Relaxed point defects in ScAl (P4mm)

Each is one defect in a periodic cell, named by the atoms that it adds and removes. Nearby atoms may have rearranged, and its site needn't be the most stable one. Unless it was free, the lattice is the bulk crystal's, which may come from another functional.

One Sc vacancy (Al36Sc35, net moment 5.4 μB), relaxed in r2SCAN:
71
Lattice="0 -10.1513 6.759 -10.1513 0 6.759 -20.3026 -20.3026 13.518" pbc="T T T"
Sc -3.284 -3.284 3.385
Al -5.076 -5.076 5.106
Sc -6.846 -6.846 6.572
Al -10.151 -10.151 6.833
Sc -3.198 -10.151 6.906
Sc -10.151 -3.198 6.906
Al -11.887 -11.887 8.416
Al -8.415 -11.887 8.416
Al -5.183 -11.931 8.376
Al -11.887 -8.415 8.416
Al -8.415 -8.415 8.416
Al -5.183 -8.372 8.376
Al -11.931 -5.183 8.376
Al -8.372 -5.183 8.376
Sc -10.151 -10.151 9.842
Sc -10.151 -13.485 10.127
Sc -13.485 -10.151 10.127
Sc -6.817 -10.151 10.127
Sc -10.151 -6.817 10.127
Sc -13.514 -13.514 10.255
Sc -6.789 -13.514 10.255
Sc -13.514 -6.789 10.255
Al -11.67 -11.67 11.826
Al -8.632 -11.67 11.826
Al -11.67 -8.632 11.826
Al -15.227 -15.227 11.865
Al -11.718 -15.161 11.918
Al -8.585 -15.161 11.918
Al -15.161 -11.718 11.918
Al -15.161 -8.585 11.918
Sc -13.457 -16.997 13.331
Sc -16.997 -13.457 13.331
Sc -10.151 -17.127 13.448
Sc -17.127 -10.151 13.448
Al -20.303 -20.303 13.597
Sc -17.042 -17.042 13.557
Sc -13.412 -13.412 13.557
Sc -17.105 -20.303 13.665
Sc -20.303 -17.105 13.665
Al -15.12 -22.082 15.135
Al -15.12 -18.523 15.135
Al -22.082 -15.12 15.135
Al -18.523 -15.12 15.135
Sc -15.227 -15.227 15.156
Al -21.725 -21.725 15.49
Al -18.881 -21.725 15.49
Al -21.725 -18.881 15.49
Al -18.881 -18.881 15.49
Sc -20.303 -23.816 16.878
Sc -17.019 -23.587 16.903
Sc -23.816 -20.303 16.878
Sc -16.789 -20.303 16.878
Sc -23.587 -17.019 16.903
Sc -17.019 -17.019 16.903
Sc -20.303 -16.789 16.878
Al -21.73 -21.73 18.354
Al -18.875 -21.73 18.354
Al -21.73 -18.875 18.354
Al -18.875 -18.875 18.354
Al -21.869 -25.444 18.677
Al -18.736 -25.444 18.677
Al -25.444 -21.869 18.677
Al -25.444 -18.736 18.677
Sc -23.608 -23.608 20.09
Sc -20.303 -23.478 20.207
Sc -23.478 -20.303 20.207
Sc -23.564 -27.193 20.316
Sc -27.193 -23.564 20.316
Sc -25.378 -25.378 21.915
Sc -27.091 -27.091 23.773
Al -28.935 -28.935 25.344
